Relaxed point defects in Cd2ZnMgS4 (I-4)

Each is one defect in a periodic cell, named by the atoms that it adds and removes. Nearby atoms may have rearranged, and its site needn't be the most stable one. Unless it was free, the lattice is the bulk crystal's, which may come from another functional.

One S vacancy (Cd12Mg6S23Zn6, charge +2), relaxed in r2SCAN+rVV10:
47
Lattice="2.8432 -8.5296 -5.6479 2.8432 8.5296 -5.6479 8.5296 -2.8432 5.6479" pbc="T T T"
Cd 5.685 -2.868 -8.532
Mg 8.804 -0.314 -8.115
Cd 5.369 3.141 -8.12
S 4.281 -4.392 -7.032
S 7.012 -1.349 -6.992
S 4.304 1.246 -7.013
Zn 6.031 -5.339 -6
Cd 2.88 -2.765 -5.66
Cd 8.535 -2.872 -5.581
Zn 5.705 0.01 -5.611
Zn 11.371 -0.001 -5.617
Cd 8.535 2.847 -5.598
Zn 5.66 5.677 -5.61
S 4.403 -1.352 -4.26
S 10.075 -1.36 -4.275
S 7.002 1.367 -4.278
S 4.395 4.27 -4.284
S 6.957 -4.347 -4.218
S 12.606 -4.344 -4.246
Cd 2.821 0.022 -2.866
Mg 5.723 2.826 -2.85
Cd 8.604 -5.705 -2.836
Mg 5.674 -2.808 -2.832
Mg 11.34 -2.826 -2.836
Cd 8.539 0.011 -2.798
S 9.868 -9.795 -1.408
S 9.908 -4.124 -1.387
S 1.49 -1.575 -1.409
S 7.154 -1.557 -1.394
S 4.245 1.522 -1.401
S 9.943 1.576 -1.393
S 7.142 4.15 -1.381
S 7.192 -7.184 -1.343
S 4.261 -4.097 -1.334
Cd 11.007 5.35 -0.364
Zn 8.517 -2.849 -0.034
Cd 5.744 0.001 -0.008
Cd 11.328 -0.021 0.014
Zn 8.508 2.812 -0.036
S 9.868 -7.141 1.322
S 4.094 -1.405 1.33
S 7.242 -4.197 1.374
S 9.793 -1.485 1.355
S 7.264 1.448 1.364
Mg 8.531 -5.695 2.753
Cd 5.64 -2.847 2.753
Mg 8.542 -0.025 2.796

One S vacancy (Cd12Mg6S23Zn6, charge -2), relaxed in r2SCAN+rVV10:
47
Lattice="2.8432 -8.5296 -5.6479 2.8432 8.5296 -5.6479 8.5296 -2.8432 5.6479" pbc="T T T"
Cd 5.811 0.069 -10.793
Cd 5.648 -2.848 -8.452
S 4.453 1.382 -7.178
S 7.072 -1.214 -7.093
S 4.357 -4.43 -6.929
Cd 8.62 -2.71 -5.736
Zn 5.65 0.051 -5.704
Cd 2.929 2.792 -5.745
Cd 2.86 -2.831 -5.627
Zn 5.589 -5.649 -5.161
S 7.145 -4.106 -4.251
S 10.152 -1.317 -4.281
S 4.369 4.289 -4.263
S 12.494 -4.458 -4.231
S 4.39 -1.314 -4.24
S 6.937 1.398 -4.25
Cd 3.441 -6.1 -3.583
Mg 5.426 -8.309 -3.109
Cd 8.505 -0.028 -2.853
Cd 8.527 -5.653 -2.803
Mg 5.649 -2.857 -2.801
Mg 11.435 -2.811 -2.824
Mg 5.586 2.808 -2.764
Cd 2.798 0.011 -2.727
S 7.078 -7.269 -1.469
S 4.116 -4.213 -1.498
S 9.93 -4.087 -1.351
S 9.901 1.519 -1.403
S 7.138 4.114 -1.42
S 9.957 -9.905 -1.341
S 1.368 -1.531 -1.332
S 7.116 -1.541 -1.341
S 4.095 1.616 -1.217
Zn 8.588 -8.487 -0.086
Cd 5.619 -5.666 -0.082
Zn 2.809 -2.888 -0.09
Zn 8.523 -2.836 0.033
Cd 5.596 -0.014 0.026
Zn 8.454 2.757 -0.021
S 9.938 -7.248 1.378
S 7.23 -4.268 1.364
S 4.004 -1.454 1.375
S 9.847 -1.435 1.367
S 7.188 1.39 1.413
Mg 8.593 -5.752 2.8
Cd 5.683 -2.8 2.802
Mg 8.552 -0.016 2.896

One S vacancy (Cd12Mg6S23Zn6, charge +1, atomic moments summing to 0.4 μB), relaxed in r2SCAN+rVV10:
47
Lattice="2.8432 -8.5296 -5.6479 2.8432 8.5296 -5.6479 8.5296 -2.8432 5.6479" pbc="T T T"
Cd 5.654 0.068 -11.196
Cd 5.725 2.679 -8.589
Cd 5.67 -2.852 -8.523
Mg 8.536 -0.101 -8.384
S 4.269 -4.389 -7.027
S 7.02 -1.33 -7.005
S 4.318 1.26 -7.038
Zn 5.961 -5.386 -5.932
Cd 2.857 2.84 -5.673
Zn 5.672 5.655 -5.685
Cd 8.562 -2.827 -5.619
Zn 5.671 -0.002 -5.627
Cd 8.514 2.864 -5.637
S 12.631 -4.308 -4.267
S 4.384 -1.373 -4.251
S 10.095 -1.358 -4.263
S 6.987 1.361 -4.284
S 4.403 4.292 -4.278
S 6.975 -4.314 -4.237
Cd 8.564 -5.724 -2.822
Mg 11.345 -2.851 -2.813
Mg 5.643 -2.847 -2.806
Cd 2.797 -0.002 -2.842
Cd 8.526 -0.001 -2.807
Mg 5.713 2.827 -2.849
S 9.912 -9.799 -1.354
S 7.116 -7.232 -1.398
S 4.168 -4.207 -1.442
S 9.883 -4.141 -1.374
S 7.132 -1.566 -1.383
S 4.229 1.528 -1.387
S 9.919 1.559 -1.384
S 7.14 4.139 -1.379
S 1.439 -1.482 -1.303
Zn 8.52 -8.5 0.004
Cd 11.354 -5.652 0.028
Zn 8.505 -2.851 -0.006
Cd 5.715 -0.012 0.019
Zn 8.53 2.836 -0.028
S 9.819 -1.467 1.34
S 4.09 -1.447 1.349
S 9.847 -7.17 1.39
S 7.233 -4.221 1.39
S 7.259 1.456 1.368
Mg 8.552 -5.669 2.845
Cd 5.677 -2.828 2.824
Mg 8.534 -0.033 2.798

One S vacancy (Cd12Mg6S23Zn6, charge -1, atomic moments summing to 0.5 μB), relaxed in r2SCAN+rVV10:
47
Lattice="2.8432 -8.5296 -5.6479 2.8432 8.5296 -5.6479 8.5296 -2.8432 5.6479" pbc="T T T"
Cd 5.85 0.153 -10.928
Cd 5.656 -2.863 -8.471
S 4.465 1.371 -7.197
S 7.054 -1.258 -7.06
S 4.305 -4.412 -6.961
Cd 2.943 2.799 -5.761
Cd 8.56 -2.784 -5.678
Zn 5.643 0.047 -5.698
Zn 5.529 -5.657 -5.351
S 12.605 -4.364 -4.27
S 4.378 -1.325 -4.256
S 10.112 -1.344 -4.285
S 6.931 1.393 -4.252
S 4.385 4.283 -4.268
S 7.024 -4.211 -4.247
Cd 3.386 -6.077 -3.469
Mg 5.52 -8.425 -2.974
Cd 8.524 -5.66 -2.805
Mg 5.636 -2.838 -2.794
Mg 11.423 -2.815 -2.829
Cd 2.803 0.013 -2.762
Cd 8.509 -0.008 -2.842
Mg 5.597 2.807 -2.759
S 4.123 -4.233 -1.51
S 7.086 -7.259 -1.441
S 9.918 -4.089 -1.371
S 7.115 -1.536 -1.351
S 9.911 1.532 -1.394
S 7.13 4.116 -1.391
S 9.96 -9.877 -1.337
S 1.4 -1.507 -1.309
S 4.086 1.602 -1.223
Zn 8.569 -8.496 -0.05
Zn 2.828 -2.899 -0.078
Cd 5.62 -5.659 -0.047
Cd 11.346 -5.67 0.033
Zn 8.52 -2.829 0.019
Cd 5.633 0.008 0.034
Zn 8.512 2.809 -0.013
S 9.856 -1.432 1.342
S 9.917 -7.246 1.405
S 7.239 -4.256 1.37
S 4.05 -1.468 1.374
S 7.22 1.442 1.402
Mg 8.589 -5.727 2.824
Cd 5.688 -2.831 2.831
Mg 8.542 -0.02 2.851

One interstitial S atom (Cd12Mg6S25Zn6, charge -2), loosely relaxed in r2SCAN+rVV10:
49
Lattice="2.8432 -8.5296 -5.6479 2.8432 8.5296 -5.6479 8.5296 -2.8432 5.6479" pbc="T T T"
Cd 5.732 -2.884 -8.384
Mg 8.53 0.009 -8.389
S 4.359 1.318 -7.059
S 4.364 -4.501 -7.004
S 7.12 -1.337 -6.961
S 7.684 -5.665 -5.951
Zn 11.296 -0.031 -5.684
Cd 2.885 -8.434 -5.592
Cd 8.408 -3.167 -5.622
Zn 5.665 -0.049 -5.624
Cd 2.942 2.829 -5.591
Zn 5.639 5.667 -5.476
Zn 5.613 -5.244 -5.189
S 4.16 -1.52 -4.634
S 10.03 -1.474 -4.371
S 7.077 1.403 -4.393
S 4.413 -6.99 -4.165
S 12.777 -4.303 -4.242
S 4.467 4.195 -4.096
S 6.625 -3.747 -3.709
Cd 8.36 -5.505 -3.129
Cd 2.631 -0.266 -2.982
Mg 11.417 -2.807 -2.882
Cd 8.504 -0.073 -2.865
Cd 2.874 -5.54 -2.755
Mg 11.346 2.79 -2.807
Mg 5.74 2.599 -2.599
Mg 5.41 -2.077 -2.519
S 4.834 0.317 -2.122
S 9.896 -4.14 -1.56
S 7.231 -7.167 -1.466
S 7.452 4.139 -1.525
S 9.948 -9.788 -1.374
S 9.964 1.453 -1.368
S 4.181 -3.938 -1.302
S 1.37 -1.623 -1.272
S 7.33 -1.431 -1.11
Cd 11.191 -5.851 -0.282
Cd 5.72 -5.603 -0.122
Zn 8.666 -2.901 -0.069
Zn 8.643 2.859 -0.027
Cd 5.731 0.24 0.206
S 7.358 -4.258 1.31
S 9.769 -7.191 1.35
S 9.862 -1.476 1.369
S 4.14 -1.394 1.426
S 7.445 1.572 1.529
Cd 5.832 -2.796 2.699
Mg 8.61 -0.046 2.838

One interstitial S atom (Cd12Mg6S25Zn6, charge -1, atomic moments summing to 0.7 μB), relaxed in r2SCAN+rVV10:
49
Lattice="2.8432 -8.5296 -5.6479 2.8432 8.5296 -5.6479 8.5296 -2.8432 5.6479" pbc="T T T"
Cd 5.737 -2.844 -8.417
S 4.369 -4.457 -7.026
S 7.117 -1.291 -6.992
S 4.331 1.343 -7.018
Cd 2.864 -8.46 -5.584
Cd 8.494 -2.986 -5.629
Zn 5.699 0.013 -5.641
Zn 11.335 0.016 -5.65
Cd 2.895 2.868 -5.589
Zn 5.679 5.679 -5.538
Zn 5.559 -5.381 -5.288
S 4.269 -1.508 -4.595
S 7.093 1.451 -4.393
S 10.072 -1.394 -4.307
S 12.73 -4.286 -4.227
S 4.357 -6.997 -4.146
S 4.463 4.242 -4.149
S 6.805 -3.888 -3.941
Cd 8.447 -5.571 -3.015
Cd 2.621 -0.277 -3.014
Cd 8.516 0.006 -2.855
Mg 5.702 -8.491 -2.772
Mg 11.407 -2.792 -2.834
Mg 11.333 2.823 -2.786
Cd 2.84 -5.548 -2.733
Mg 5.715 2.672 -2.683
Mg 5.53 -2.258 -2.63
S 4.827 0.387 -2.195
S 9.914 -4.134 -1.48
S 7.224 -7.172 -1.437
S 4.238 -3.952 -1.358
S 7.289 4.171 -1.409
S 9.933 -9.786 -1.341
S 1.389 -1.603 -1.278
S 9.918 1.524 -1.341
S 7.331 -1.483 -1.197
S 4.69 2.436 -0.413
Cd 11.241 -5.831 -0.214
Cd 5.75 -5.582 -0.104
Zn 8.639 -2.897 -0.019
Zn 8.585 2.877 0.024
Cd 5.785 0.073 0.2
S 9.78 -7.141 1.386
S 7.305 -4.21 1.375
S 9.84 -1.459 1.376
S 4.137 -1.422 1.427
S 7.411 1.537 1.526
Cd 5.759 -2.802 2.804
Mg 8.595 -0.043 2.869

One interstitial Mg atom (Cd12Mg7S24Zn6, charge +2), loosely relaxed in r2SCAN+rVV10:
49
Lattice="2.8432 -8.5296 -5.6479 2.8432 8.5296 -5.6479 8.5296 -2.8432 5.6479" pbc="T T T"
Cd 5.69 -2.851 -8.51
Cd 5.67 2.851 -8.458
S 4.28 -4.36 -7.06
S 7.016 -1.256 -7.085
S 4.31 1.295 -7.024
Zn 5.525 -5.68 -5.68
Cd 8.543 -2.578 -5.67
Zn 5.67 0.012 -5.672
Mg 8.526 -5.696 -5.589
Cd 2.879 -2.84 -5.585
Cd 8.52 2.853 -5.64
S 4.377 -7.055 -4.276
S 7.055 -4.339 -4.305
S 12.662 -4.292 -4.272
S 4.455 -1.379 -4.252
S 6.997 1.342 -4.307
S 4.365 4.319 -4.328
S 10.124 -1.351 -4.227
Mg 5.678 2.837 -3.014
Mg 5.67 -8.511 -2.85
Cd 2.798 -0.065 -2.905
Mg 5.703 -2.857 -2.816
Mg 11.394 -2.841 -2.81
Cd 8.534 0.019 -2.821
Cd 8.535 -5.672 -2.511
S 9.888 -9.816 -1.359
S 4.243 -4.135 -1.394
S 7.221 -1.612 -1.407
S 1.477 -1.535 -1.378
S 4.258 1.554 -1.371
S 9.919 1.553 -1.394
S 7.098 4.122 -1.369
S 7.112 -7.292 -1.334
S 9.972 -4.091 -1.301
Zn 8.553 -8.514 0.034
Zn 2.835 -2.869 -0.049
Cd 5.668 -0.266 -0.023
Cd 11.361 -0.02 -0.027
Zn 8.671 2.847 -0.01
Zn 8.549 -2.851 0.059
S 9.834 -7.137 1.379
S 7.237 -4.237 1.39
S 4.078 -1.523 1.406
S 9.808 -1.426 1.4
S 7.156 1.484 1.357
Mg 8.553 -5.683 2.826
Cd 5.742 -2.803 2.788
Mg 8.503 -0.011 2.855
Cd 8.532 -2.843 5.64

One interstitial Cd atom (Cd13Mg6S24Zn6, charge +2), relaxed in r2SCAN+rVV10:
49
Lattice="2.8432 -8.5296 -5.6479 2.8432 8.5296 -5.6479 8.5296 -2.8432 5.6479" pbc="T T T"
Cd 5.693 -2.849 -8.508
Cd 5.667 2.853 -8.459
S 4.292 -4.353 -7.05
S 7.018 -1.258 -7.082
S 4.311 1.294 -7.024
Zn 5.512 -5.68 -5.667
Cd 8.541 -2.588 -5.671
Zn 5.672 0.013 -5.673
Cd 8.526 -5.692 -5.567
Cd 2.868 -2.843 -5.6
Cd 8.518 2.847 -5.639
Cd 2.85 8.521 -5.643
S 4.373 -7.06 -4.266
S 12.666 -4.292 -4.264
S 4.443 -1.382 -4.271
S 6.994 1.34 -4.306
S 4.366 4.32 -4.318
S 6.974 -4.284 -4.248
S 10.125 -1.357 -4.233
Mg 5.68 2.835 -3.003
Cd 2.753 -0.118 -2.945
Mg 5.668 -8.512 -2.843
Mg 5.652 -2.81 -2.766
Mg 11.398 -2.837 -2.813
Cd 8.538 0.017 -2.832
Cd 8.532 -5.672 -2.513
S 4.226 -4.141 -1.376
S 1.459 -1.552 -1.373
S 7.215 -1.589 -1.402
S 4.188 1.517 -1.434
S 9.927 1.539 -1.398
S 7.171 4.161 -1.434
S 9.898 -9.822 -1.34
S 7.115 -7.293 -1.336
S 9.97 -4.088 -1.315
Zn 8.551 -8.514 0.033
Zn 2.828 -2.868 -0.039
Zn 8.549 -2.843 0.037
Cd 5.67 -0.237 -0.019
Cd 11.373 -0.019 -0.021
Zn 8.694 2.844 -0.012
S 9.832 -7.137 1.374
S 7.252 -4.238 1.368
S 4.075 -1.503 1.395
S 9.809 -1.433 1.384
S 7.244 1.436 1.41
Cd 5.786 -2.753 2.734
Mg 8.544 -5.691 2.82
Mg 8.551 -0.055 2.899

One interstitial Cd atom (Cd13Mg6S24Zn6, charge +1, atomic moments summing to 0.6 μB), relaxed in r2SCAN+rVV10:
49
Lattice="2.8432 -8.5296 -5.6479 2.8432 8.5296 -5.6479 8.5296 -2.8432 5.6479" pbc="T T T"
Cd 5.689 -2.84 -8.488
Cd 5.678 2.847 -8.463
S 7.045 -1.263 -7.068
S 4.321 -4.358 -7.018
S 4.307 1.287 -7.035
Zn 5.673 0.003 -5.677
Zn 5.661 5.678 -5.661
Zn 5.571 -5.672 -5.637
Cd 2.852 -2.849 -5.62
Cd 8.516 -2.689 -5.648
Cd 8.529 2.849 -5.642
Cd 2.853 8.514 -5.636
Cd 8.533 -5.683 -5.526
S 4.385 -7.067 -4.263
S 12.664 -4.299 -4.268
S 4.414 -1.376 -4.293
S 10.106 -1.366 -4.253
S 6.985 1.347 -4.31
S 4.359 4.319 -4.304
S 6.86 -4.213 -4.179
Mg 5.677 2.838 -2.973
Cd 2.746 -0.104 -2.943
Mg 5.692 -8.512 -2.837
Mg 11.381 -2.844 -2.825
Cd 8.521 0.004 -2.838
Mg 5.585 -2.759 -2.722
Cd 8.546 -5.69 -2.634
S 4.142 1.517 -1.483
S 7.217 4.17 -1.485
S 1.446 -1.564 -1.376
S 7.178 -1.557 -1.382
S 9.924 1.533 -1.413
S 9.914 -9.825 -1.332
S 7.136 -7.273 -1.343
S 4.196 -4.144 -1.344
S 9.951 -4.11 -1.345
Zn 8.547 -8.52 0.025
Zn 8.543 -2.841 -0.002
Cd 5.69 -0.121 0.009
Cd 11.371 -0.018 -0.021
Zn 8.667 2.831 -0.017
S 7.271 -4.233 1.345
S 9.83 -7.146 1.378
S 4.097 -1.475 1.374
S 9.805 -1.451 1.35
S 7.38 1.37 1.454
Cd 5.791 -2.755 2.726
Mg 8.536 -5.692 2.811
Mg 8.621 -0.094 2.936

S in place of one Mg atom (Cd12Mg5S25Zn6, charge +2), loosely relaxed in r2SCAN+rVV10:
48
Lattice="2.8432 -8.5296 -5.6479 2.8432 8.5296 -5.6479 8.5296 -2.8432 5.6479" pbc="T T T"
Cd 5.58 -2.733 -8.483
Cd 5.681 2.823 -8.482
S 7.03 -1.229 -7.055
S 4.279 -4.362 -7.048
S 4.297 1.297 -7.015
Cd 8.372 -2.753 -5.602
Zn 5.642 0.014 -5.645
Zn 11.349 0.007 -5.648
Cd 2.854 2.865 -5.644
Cd 8.522 2.874 -5.62
Zn 5.528 -5.474 -5.52
S 12.575 -4.26 -4.356
S 4.395 -7.067 -4.338
S 4.43 -1.396 -4.256
S 10.075 -1.437 -4.323
S 4.275 4.469 -4.306
S 6.983 -4.307 -4.225
S 7.033 1.307 -4.211
Cd 2.842 0.003 -2.946
Mg 5.679 -8.479 -2.836
Mg 5.663 -2.858 -2.762
Mg 11.349 -2.845 -2.807
Cd 8.615 -0.089 -2.779
Cd 8.515 -5.677 -2.72
S 5.687 2.802 -2.665
S 9.808 -9.857 -1.399
S 4.188 -4.156 -1.353
S 7.177 -1.587 -1.361
S 1.507 -1.475 -1.411
S 9.916 1.564 -1.399
S 4.448 1.701 -1.423
S 6.971 3.948 -1.425
S 7.106 -7.233 -1.338
S 9.911 -4.119 -1.334
Cd 11.344 -5.683 0.041
Zn 8.541 -2.855 0.046
Zn 2.821 -2.816 -0.043
Cd 5.821 -0.097 0.101
Zn 8.586 2.685 0.078
S 4.086 -1.424 1.339
S 9.804 -7.176 1.379
S 7.232 -4.227 1.412
S 9.811 -1.414 1.383
S 7.207 1.474 1.447
Cd 5.635 -2.831 2.725
Mg 8.569 -5.672 2.83
Mg 8.49 -0.032 2.872
Cd 8.497 -2.83 5.593

S in place of one Mg atom (Cd12Mg5S25Zn6, charge +4), relaxed in r2SCAN+rVV10:
48
Lattice="2.8432 -8.5296 -5.6479 2.8432 8.5296 -5.6479 8.5296 -2.8432 5.6479" pbc="T T T"
Cd 5.605 -2.753 -8.36
S 4.257 -4.387 -7.085
S 7.085 -1.222 -7.054
S 4.313 1.31 -7.106
Zn 5.436 -0.183 -5.853
Zn 5.522 -5.44 -5.55
Cd 8.398 -2.77 -5.589
Zn 11.342 0.014 -5.639
Cd 2.842 2.67 -5.632
S 4.439 -7.069 -4.396
S 7.021 -4.346 -4.27
S 12.684 -4.311 -4.32
S 4.42 -1.431 -4.275
S 10.027 -1.381 -4.309
S 6.809 1.613 -4.001
S 4.611 4.102 -4.038
Cd 2.766 -0.114 -2.971
Mg 5.691 -8.434 -2.859
Cd 2.874 -5.709 -2.936
Mg 11.332 -2.861 -2.877
Mg 5.718 -2.889 -2.833
S 5.713 2.854 -2.824
Cd 8.502 -5.679 -2.688
Cd 8.68 -0.098 -2.637
S 4.441 1.769 -1.643
S 6.933 3.963 -1.595
S 9.789 -9.877 -1.355
S 4.235 -4.199 -1.413
S 9.911 -4.091 -1.358
S 7.145 -1.583 -1.375
S 7.083 -7.233 -1.306
S 1.512 -1.562 -1.339
S 10.026 1.53 -1.3
Zn 3.102 -2.702 -0.171
Cd 11.308 -5.698 -0.012
Cd 5.777 -5.56 -0.004
Zn 8.528 -2.858 0.026
Cd 5.811 -0.013 0.011
Zn 8.725 2.564 0.238
S 4.137 -1.369 1.335
S 9.811 -7.179 1.359
S 9.774 -1.453 1.427
S 7.171 1.479 1.446
S 7.279 -4.224 1.451
Cd 5.688 -2.783 2.692
Mg 8.605 -5.711 2.836
Mg 8.423 -0.052 2.877
Cd 8.521 -2.822 5.586

S in place of one Mg atom (Cd12Mg5S25Zn6, charge -2), relaxed in r2SCAN+rVV10:
48
Lattice="2.8432 -8.5296 -5.6479 2.8432 8.5296 -5.6479 8.5296 -2.8432 5.6479" pbc="T T T"
Cd 5.826 -2.817 -8.617
Cd 5.511 2.969 -8.274
S 7.165 -1.236 -7.153
S 4.309 -4.273 -7.129
S 4.244 1.262 -6.96
Cd 8.649 -2.833 -5.829
Zn 5.824 0.009 -5.703
Cd 8.496 2.833 -5.656
Zn 5.668 5.718 -5.609
Zn 5.471 -5.321 -5.458
Cd 2.922 2.951 -5.548
S 4.474 -1.477 -4.441
S 12.733 -4.25 -4.342
S 7.034 -4.127 -4.281
S 10.127 -1.353 -4.333
S 6.964 1.419 -4.324
S 4.543 4.283 -4.238
S 4.2 -6.895 -4.077
Mg 5.758 -8.439 -2.997
Cd 2.994 -0.036 -2.962
Cd 8.517 -5.674 -2.949
Mg 11.416 -2.819 -2.889
Cd 8.521 0.079 -2.941
Mg 5.72 -2.751 -2.81
Cd 8.499 5.601 -2.777
S 4.93 1.374 -2.035
S 9.925 -4.132 -1.473
S 1.509 -1.531 -1.452
S 7.114 4.038 -1.469
S 9.948 -9.798 -1.429
S 7.183 -7.197 -1.447
S 4.253 -4.045 -1.385
S 7.326 -1.6 -1.427
S 9.936 1.54 -1.391
S 3.449 1.262 -0.485
Zn 8.555 -8.51 -0.068
Cd 11.331 -5.675 -0.079
Cd 5.887 -0.034 -0.064
Zn 8.549 2.946 -0.093
Zn 8.616 -2.88 -0.009
Cd 0.122 0.088 -0.038
S 9.794 -7.104 1.343
S 7.263 -4.216 1.337
S 4.258 -1.475 1.346
S 7.324 1.501 1.347
S 9.873 -1.469 1.371
Mg 8.512 -5.659 2.823
Mg 8.58 0.005 2.793

S in place of one Mg atom (Cd12Mg5S25Zn6, charge +1, atomic moments summing to 0.7 μB), relaxed in r2SCAN+rVV10:
48
Lattice="2.8432 -8.5296 -5.6479 2.8432 8.5296 -5.6479 8.5296 -2.8432 5.6479" pbc="T T T"
Cd 5.661 -2.875 -8.574
S 7.006 -1.294 -7.123
S 4.282 1.285 -7.085
S 4.298 -4.369 -7.027
Zn 5.676 0.024 -5.728
Zn 11.349 0.01 -5.66
Cd 2.846 -2.817 -5.613
Cd 8.353 -2.683 -5.56
Zn 5.595 -5.525 -5.541
S 7.01 1.339 -4.401
S 4.319 4.362 -4.418
S 4.39 -7.063 -4.312
S 12.604 -4.299 -4.323
S 10.073 -1.388 -4.294
S 4.438 -1.341 -4.282
S 6.967 -4.269 -4.197
Cd 8.498 0.028 -2.889
Cd 2.905 0.074 -2.91
Cd 8.441 5.625 -2.864
Mg 5.671 -8.507 -2.837
Cd 2.829 -5.68 -2.841
Cd 8.529 -5.663 -2.762
Mg 11.336 -2.857 -2.838
Mg 5.667 -2.792 -2.776
S 5.66 2.809 -2.323
S 9.81 -9.895 -1.386
S 7.138 -7.241 -1.391
S 4.2 -4.115 -1.407
S 7.191 -1.535 -1.37
S 1.516 -1.444 -1.445
S 9.882 1.58 -1.446
S 9.909 -4.115 -1.34
S 4.36 1.644 -1.155
S 6.957 3.999 -1.188
Zn 2.792 -2.836 -0.076
Cd 11.358 0.008 -0.076
Cd 5.675 -5.66 -0.038
Zn 8.545 -2.827 0.032
Cd 11.353 5.676 -0.02
Zn 8.597 2.68 0.09
Cd 5.811 -0.144 0.174
S 9.804 -7.148 1.355
S 7.213 -4.211 1.38
S 4.07 -1.495 1.373
S 9.827 -1.409 1.385
S 7.243 1.441 1.48
Mg 8.558 -5.646 2.81
Mg 8.512 -0.056 2.909

S in place of one Mg atom (Cd12Mg5S25Zn6, charge -1, atomic moments summing to 0.6 μB), loosely relaxed in r2SCAN+rVV10:
48
Lattice="2.8432 -8.5296 -5.6479 2.8432 8.5296 -5.6479 8.5296 -2.8432 5.6479" pbc="T T T"
Cd 5.807 -2.868 -8.578
Cd 5.625 2.893 -8.411
S 4.306 -4.312 -7.056
S 7.083 -1.277 -7.065
S 4.279 1.299 -7.016
Cd 8.584 -2.851 -5.749
Cd 2.854 -2.784 -5.653
Zn 5.755 0.058 -5.681
Zn 5.527 -5.549 -5.557
Cd 2.943 2.967 -5.6
Zn 5.641 5.692 -5.624
S 7.057 1.425 -4.397
S 6.979 -4.253 -4.305
S 12.687 -4.299 -4.263
S 10.102 -1.379 -4.308
S 4.412 -1.31 -4.287
S 4.323 -7.031 -4.21
S 4.523 4.288 -4.245
Mg 5.714 -8.522 -2.859
Cd 8.529 -5.655 -2.866
Mg 5.692 -2.791 -2.855
Mg 11.391 -2.82 -2.852
Cd 2.731 -0.041 -2.904
Cd 8.516 0.06 -2.919
Mg 11.332 2.834 -2.849
Cd 8.484 5.633 -2.82
S 5.507 1.856 -2.165
S 9.914 -9.812 -1.417
S 7.18 -7.216 -1.423
S 4.219 -4.054 -1.425
S 9.921 -4.111 -1.409
S 1.411 -1.563 -1.395
S 7.224 -1.571 -1.438
S 9.907 1.539 -1.393
S 7.151 4.087 -1.404
S 3.849 1.271 -0.988
Cd 5.698 -5.62 -0.069
Cd 11.357 -11.354 -0.004
Zn 8.536 -8.529 -0.037
Zn 8.567 -2.823 -0.019
Cd 5.869 -0.058 0.045
Zn 8.558 2.903 -0.048
S 9.817 -7.123 1.337
S 7.265 -4.189 1.345
S 9.829 -1.392 1.33
S 4.168 -1.466 1.36
S 7.294 1.514 1.387
Mg 8.549 0.025 2.83

S in place of one Cd atom (Cd11Mg6S25Zn6, charge +4), loosely relaxed in r2SCAN+rVV10:
48
Lattice="2.8432 -8.5296 -5.6479 2.8432 8.5296 -5.6479 8.5296 -2.8432 5.6479" pbc="T T T"
Cd 5.668 -2.897 -8.457
Mg 8.579 0.042 -8.324
S 4.572 1.615 -7.303
S 4.276 -4.451 -7.04
S 7.063 -1.314 -7.041
Cd 3.012 -2.742 -5.78
Zn 11.274 -0.259 -5.793
Zn 5.806 -5.479 -5.717
Cd 8.547 -2.873 -5.644
Zn 5.943 -0.175 -5.464
Cd 8.676 2.633 -5.461
Zn 5.375 5.959 -5.371
S 12.662 -4.367 -4.259
S 4.365 -1.307 -4.259
S 4.401 4.268 -4.254
S 7.011 -4.315 -4.21
S 10.028 -1.34 -4.246
S 6.936 1.408 -4.212
S 4.09 -6.839 -4.068
S 2.853 -5.691 -2.852
Cd 8.684 -5.659 -2.853
Mg 5.629 -2.866 -2.918
Mg 11.37 -2.836 -2.949
Cd 8.5 5.626 -2.886
Cd 2.824 0.127 -2.838
Mg 11.4 2.86 -2.758
Cd 8.406 -0.077 -2.736
Mg 5.642 2.837 -2.719
S 3.941 -4.5 -1.637
S 9.923 -9.846 -1.476
S 9.86 1.564 -1.476
S 7.294 -7.196 -1.351
S 9.998 -4.076 -1.371
S 7.013 -1.666 -1.355
S 1.477 -1.471 -1.384
S 7.156 4.144 -1.378
S 4.16 1.543 -1.278
Zn 8.521 -2.853 -0.052
Cd 11.182 5.6 -0.09
Cd 5.698 0.004 0.019
Cd 11.267 0.187 0.02
Zn 8.515 2.835 -0.04
S 9.859 -1.464 1.249
S 7.273 1.45 1.331
S 7.298 -4.26 1.351
S 4.088 -1.396 1.411
S 10.158 -7.415 1.555
Mg 8.552 -0.033 2.722

S in place of one Cd atom (Cd11Mg6S25Zn6, charge +3, atomic moments summing to 0.7 μB), loosely relaxed in r2SCAN+rVV10:
48
Lattice="2.8432 -8.5296 -5.6479 2.8432 8.5296 -5.6479 8.5296 -2.8432 5.6479" pbc="T T T"
Cd 5.67 -2.907 -8.412
Mg 8.618 -0.051 -8.351
S 5.8 2.733 -8.443
S 4.663 1.51 -7.242
S 4.259 -4.443 -7.008
S 7.098 -1.349 -7.021
Zn 11.346 -0.057 -5.705
Zn 5.71 -5.559 -5.632
Cd 8.581 -2.888 -5.621
Zn 5.929 -0.167 -5.489
Cd 8.624 2.642 -5.514
Zn 5.388 5.89 -5.437
S 12.718 -4.358 -4.261
S 4.353 -1.341 -4.316
S 10.069 -1.329 -4.279
S 6.996 -4.306 -4.233
S 6.952 1.368 -4.178
S 4.408 4.256 -4.237
S 4.27 -6.974 -4.047
Mg 11.435 -2.795 -2.975
Mg 5.607 -2.874 -2.92
Cd 8.654 -5.621 -2.845
Cd 2.858 0.074 -2.85
Mg 11.318 2.905 -2.801
Cd 8.509 5.658 -2.838
Cd 8.469 -0.101 -2.738
Mg 5.652 2.815 -2.706
S 4.059 -4.573 -1.58
S 9.906 -9.821 -1.415
S 7.247 -7.19 -1.414
S 9.997 -3.995 -1.437
S 7.008 -1.643 -1.374
S 1.458 -1.491 -1.399
S 9.872 1.554 -1.435
S 7.171 4.122 -1.369
S 4.138 1.545 -1.275
Cd 11.382 -5.621 -0.114
Zn 8.51 -2.844 -0.063
Cd 5.705 0.026 0.019
Cd 11.272 0.157 0.049
Zn 8.541 2.841 -0.008
Cd 11.269 5.667 -0.048
S 9.712 -7.012 1.23
S 7.224 -4.215 1.314
S 9.844 -1.479 1.285
S 4.109 -1.459 1.362
S 7.275 1.462 1.36
Mg 8.542 -0.036 2.767
